Relaxed structures from a DFT study of the hcp Ru(0001) / Ca-terminated CrB-type CaSi(010) junction

They can include metastable forms and reference structures, such as a clean host or a free molecule. Learned potentials proposed many of the starting structures, and made any amorphous part.

The stack (11 Ca, 28 Ru and 11 Si atoms), relaxed in r2SCAN under constraints:
50
Lattice="4.6138 0 0 0 7.9573 0 0 0 38" pbc="T T F"
Ru 1.537 0 6.5
Ru 3.844 1.326 6.5
Ru 1.537 2.652 6.5
Ru 3.844 3.979 6.5
Ru 1.537 5.305 6.5
Ru 3.844 6.631 6.5
Ru 0.001 0 8.651
Ru 2.308 1.326 8.651
Ru 0.001 2.652 8.651
Ru 2.308 3.979 8.651
Ru 0.001 5.305 8.651
Ru 2.308 6.631 8.651
Ru 1.529 0.018 10.775
Ru 3.843 1.321 10.826
Ru 1.527 2.626 10.824
Ru 3.853 3.961 10.755
Ru 1.54 5.302 10.779
Ru 3.86 6.65 10.766
Ru 4.593 5.297 12.833
Ru 2.341 3.957 12.873
Ru 2.331 6.654 12.856
Ru 2.321 1.311 12.995
Ru 4.588 2.652 13.006
Ru 0.007 0.012 13.067
Si 1.506 5.336 14.748
Ru 3.795 6.559 15.064
Ru 3.849 4.162 15.158
Ru 1.512 7.722 15.183
Ru 3.868 1.256 15.357
Ca 1.588 2.634 15.525
Si 4.446 7.578 17.082
Si 4.015 3.035 17.256
Ca 1.953 5.325 17.66
Ca 2.016 1.13 18.161
Ca 4.305 3.265 20.285
Ca 4.32 7.203 20.329
Si 2.006 5.254 21.034
Si 2.007 1.241 21.139
Si 2.006 3.243 22.535
Si 2.006 7.221 22.535
Ca 4.313 1.253 23.263
Ca 4.313 5.232 23.263
Ca 2.006 3.243 25.647
Ca 2.006 7.221 25.647
Si 4.313 1.253 26.375
Si 4.313 5.232 26.375
Si 4.313 3.243 27.831
Si 4.313 7.221 27.831
Ca 2.006 1.253 28.559
Ca 2.006 5.232 28.559

The stack (11 Ca, 28 Ru and 11 Si atoms), relaxed in r2SCAN under constraints:
50
Lattice="4.6138 0 0 0 7.9573 0 0 0 38" pbc="T T F"
Ru 1.537 0 6.5
Ru 3.844 1.326 6.5
Ru 1.537 2.652 6.5
Ru 3.844 3.979 6.5
Ru 1.537 5.305 6.5
Ru 3.844 6.631 6.5
Ru 0.001 0 8.651
Ru 2.308 1.326 8.651
Ru 0.001 2.652 8.651
Ru 2.308 3.979 8.651
Ru 0.001 5.305 8.651
Ru 2.308 6.631 8.651
Ru 3.849 3.961 10.749
Ru 1.526 0.011 10.791
Ru 3.836 1.318 10.826
Ru 1.521 2.623 10.818
Ru 1.541 5.304 10.782
Ru 3.863 6.647 10.772
Ru 4.597 5.284 12.83
Ru 2.326 3.952 12.866
Ru 2.341 6.644 12.881
Ru 2.305 1.313 12.989
Ru 4.569 2.663 12.986
Ru 4.613 0.019 13.061
Si 1.51 5.319 14.757
Ru 3.865 6.552 15.083
Ru 3.724 4.147 15.152
Ru 1.554 7.705 15.152
Ru 3.791 1.222 15.359
Ca 1.441 2.612 15.524
Si 3.236 7.559 17.113
Si 3.658 3.024 17.252
Ca 1.127 5.305 17.671
Ca 1.049 1.124 18.174
Ca 3.399 3.247 20.292
Ca 3.379 7.187 20.336
Si 1.081 5.236 21.042
Si 1.082 1.226 21.15
Si 1.083 3.226 22.543
Si 1.083 7.205 22.543
Ca 3.39 1.237 23.271
Ca 3.39 5.216 23.271
Ca 1.083 3.226 25.656
Ca 1.083 7.205 25.656
Si 3.39 1.237 26.384
Si 3.39 5.216 26.384
Si 3.39 3.226 27.839
Si 3.39 7.205 27.839
Ca 1.083 1.237 28.567
Ca 1.083 5.216 28.567

The stack (11 Ca, 28 Ru and 11 Si atoms), relaxed in r2SCAN under constraints:
50
Lattice="4.6138 0 0 0 7.9573 0 0 0 38" pbc="T T F"
Ru 1.537 0 6.5
Ru 3.844 1.326 6.5
Ru 1.537 2.652 6.5
Ru 3.844 3.979 6.5
Ru 1.537 5.305 6.5
Ru 3.844 6.631 6.5
Ru 0.001 0 8.651
Ru 2.308 1.326 8.651
Ru 0.001 2.652 8.651
Ru 2.308 3.979 8.651
Ru 0.001 5.305 8.651
Ru 2.308 6.631 8.651
Ru 3.847 6.631 10.748
Ru 1.547 0.016 10.756
Ru 3.839 1.347 10.785
Ru 1.535 2.651 10.8
Ru 3.831 3.953 10.803
Ru 1.544 5.288 10.775
Ru 2.344 6.631 12.83
Ru 4.584 0.031 12.866
Ru 4.581 5.304 12.879
Ru 4.588 2.609 12.986
Ru 2.371 3.994 13.006
Ru 2.3 1.356 13.129
Si 0.824 6.668 14.773
Ru 3.15 7.878 15.113
Ru 0.808 1.075 15.242
Ru 3.095 5.508 15.174
Ru 3.064 2.584 15.418
Ca 0.736 3.955 15.504
Si 2.502 0.942 17.123
Si 2.922 4.359 17.254
Ca 0.385 6.643 17.682
Ca 0.327 2.47 18.167
Ca 2.641 0.58 20.341
Ca 2.658 4.601 20.296
Si 0.342 6.587 21.047
Si 0.34 2.58 21.149
Si 0.342 0.601 22.546
Si 0.342 4.58 22.546
Ca 2.649 2.591 23.274
Ca 2.649 6.569 23.274
Ca 0.342 0.601 25.658
Ca 0.342 4.58 25.658
Si 2.649 2.591 26.386
Si 2.649 6.569 26.386
Si 2.649 0.601 27.842
Si 2.649 4.58 27.842
Ca 0.342 2.591 28.57
Ca 0.342 6.569 28.57

The stack (11 Ca, 27 Ru and 11 Si atoms), relaxed in r2SCAN under constraints:
49
Lattice="4.6138 0 0 0 7.9573 0 0 0 38" pbc="T T F"
Ru 1.537 0 6.5
Ru 3.844 1.326 6.5
Ru 1.537 2.652 6.5
Ru 3.844 3.979 6.5
Ru 1.537 5.305 6.5
Ru 3.844 6.631 6.5
Ru 0.001 0 8.651
Ru 2.308 1.326 8.651
Ru 0.001 2.652 8.651
Ru 2.308 3.979 8.651
Ru 0.001 5.305 8.651
Ru 2.308 6.631 8.651
Ru 1.532 0.001 10.787
Ru 3.844 1.312 10.796
Ru 1.531 2.637 10.82
Ru 3.855 3.969 10.751
Ru 1.544 5.309 10.783
Ru 3.862 6.638 10.796
Ru 4.564 5.273 12.844
Ru 2.337 1.308 12.921
Ru 4.541 2.625 12.87
Ru 2.348 3.996 12.889
Ru 2.352 6.672 12.899
Ru 4.602 0.011 13.076
Si 1.425 5.402 14.722
Ru 3.614 0.973 15.339
Ca 1.345 2.727 15.282
Ru 1.347 7.639 15.314
Ru 3.711 5.203 15.458
Si 3.881 7.136 16.849
Si 3.678 3.108 16.875
Ca 1.432 5.187 17.689
Ca 1.446 1.077 17.913
Ca 3.77 3.15 20.091
Ca 3.78 7.099 20.16
Si 1.468 1.145 20.934
Si 1.468 5.13 20.881
Si 1.471 3.137 22.353
Si 1.471 7.116 22.353
Ca 3.778 1.148 23.081
Ca 3.778 5.127 23.081
Ca 1.471 3.137 25.466
Ca 1.471 7.116 25.466
Si 3.778 1.148 26.194
Si 3.778 5.127 26.194
Si 3.778 3.137 27.649
Si 3.778 7.116 27.649
Ca 1.471 1.148 28.377
Ca 1.471 5.127 28.377

The stack (11 Ca, 28 Ru and 11 Si atoms), relaxed in r2SCAN under constraints:
50
Lattice="4.6138 0 0 0 7.9573 0 0 0 38" pbc="T T F"
Ru 1.537 0 6.5
Ru 3.844 1.326 6.5
Ru 1.537 2.652 6.5
Ru 3.844 3.979 6.5
Ru 1.537 5.305 6.5
Ru 3.844 6.631 6.5
Ru 0.001 0 8.651
Ru 2.308 1.326 8.651
Ru 0.001 2.652 8.651
Ru 2.308 3.979 8.651
Ru 0.001 5.305 8.651
Ru 2.308 6.631 8.651
Ru 3.84 1.324 10.785
Ru 1.543 2.649 10.803
Ru 3.839 3.985 10.779
Ru 1.54 5.307 10.778
Ru 3.832 6.641 10.798
Ru 1.536 7.948 10.809
Ru 2.286 1.337 12.93
Ru 4.61 2.653 12.886
Ru 2.29 3.982 12.91
Ru 0.009 5.314 12.902
Ru 4.606 7.953 12.93
Ru 2.311 6.62 13.005
Si 3.884 4.131 14.918
Ru 3.875 1.372 15.025
Ru 1.503 5.347 15.12
Ru 1.492 7.895 15.079
Ru 3.79 6.712 15.247
Ca 1.618 2.674 15.709
Si 2.913 0.377 17.016
Si 2.862 5.108 17.078
Ca 0.548 6.744 17.912
Ca 4.46 2.764 18.042
Ca 2.599 0.718 20.251
Ca 2.603 4.778 20.251
Si 0.289 2.751 21.031
Si 0.302 6.732 21.036
Si 0.297 0.765 22.485
Si 0.297 4.744 22.485
Ca 2.604 2.754 23.213
Ca 2.604 6.733 23.213
Ca 0.297 0.765 25.597
Ca 0.297 4.744 25.597
Si 2.604 2.754 26.325
Si 2.604 6.733 26.325
Si 2.604 0.765 27.781
Si 2.604 4.744 27.781
Ca 0.297 2.754 28.509
Ca 0.297 6.733 28.509

One of the parted halves (30 Ru atoms), relaxed in r2SCAN with the first 12 atoms held:
30
Lattice="4.6138 0 0 0 7.9573 0 0 0 38" pbc="T T F"
Ru 1.537 0 6.5
Ru 3.844 1.326 6.5
Ru 1.537 2.652 6.5
Ru 3.844 3.979 6.5
Ru 1.537 5.305 6.5
Ru 3.844 6.631 6.5
Ru 0.001 0 8.651
Ru 2.308 1.326 8.651
Ru 0.001 2.652 8.651
Ru 2.308 3.979 8.651
Ru 0.001 5.305 8.651
Ru 2.308 6.631 8.651
Ru 1.534 0 10.8
Ru 3.841 1.326 10.799
Ru 1.534 2.652 10.8
Ru 3.841 3.978 10.799
Ru 1.534 5.304 10.8
Ru 3.841 6.631 10.8
Ru 0 0 12.965
Ru 2.307 1.326 12.964
Ru 0 2.652 12.964
Ru 2.307 3.978 12.964
Ru 0 5.304 12.965
Ru 2.307 6.631 12.964
Ru 3.841 1.323 15.042
Ru 1.534 2.649 15.042
Ru 3.841 3.976 15.042
Ru 1.534 5.301 15.042
Ru 3.841 6.628 15.042
Ru 1.534 7.954 15.042

One of the parted halves (12 Ca and 12 Si atoms), relaxed in r2SCAN with the first 12 atoms held:
24
Lattice="4.6138 0 0 0 7.9573 0 0 0 38" pbc="T T F"
Si 2.006 3.243 22.535
Si 2.006 7.221 22.535
Ca 4.313 1.253 23.263
Ca 4.313 5.232 23.263
Ca 2.006 3.243 25.647
Ca 2.006 7.221 25.647
Si 4.313 1.253 26.375
Si 4.313 5.232 26.375
Si 4.313 3.243 27.831
Si 4.313 7.221 27.831
Ca 2.006 1.253 28.559
Ca 2.006 5.232 28.559
Ca 2.006 3.24 15.128
Ca 2.006 7.22 15.126
Si 4.314 1.252 15.757
Si 4.315 5.23 15.759
Si 4.31 3.242 17.226
Si 4.309 7.22 17.224
Ca 2.004 1.251 17.972
Ca 2.004 5.232 17.973
Ca 4.313 3.243 20.352
Ca 4.313 7.22 20.352
Si 2.006 1.253 21.073
Si 2.006 5.232 21.074
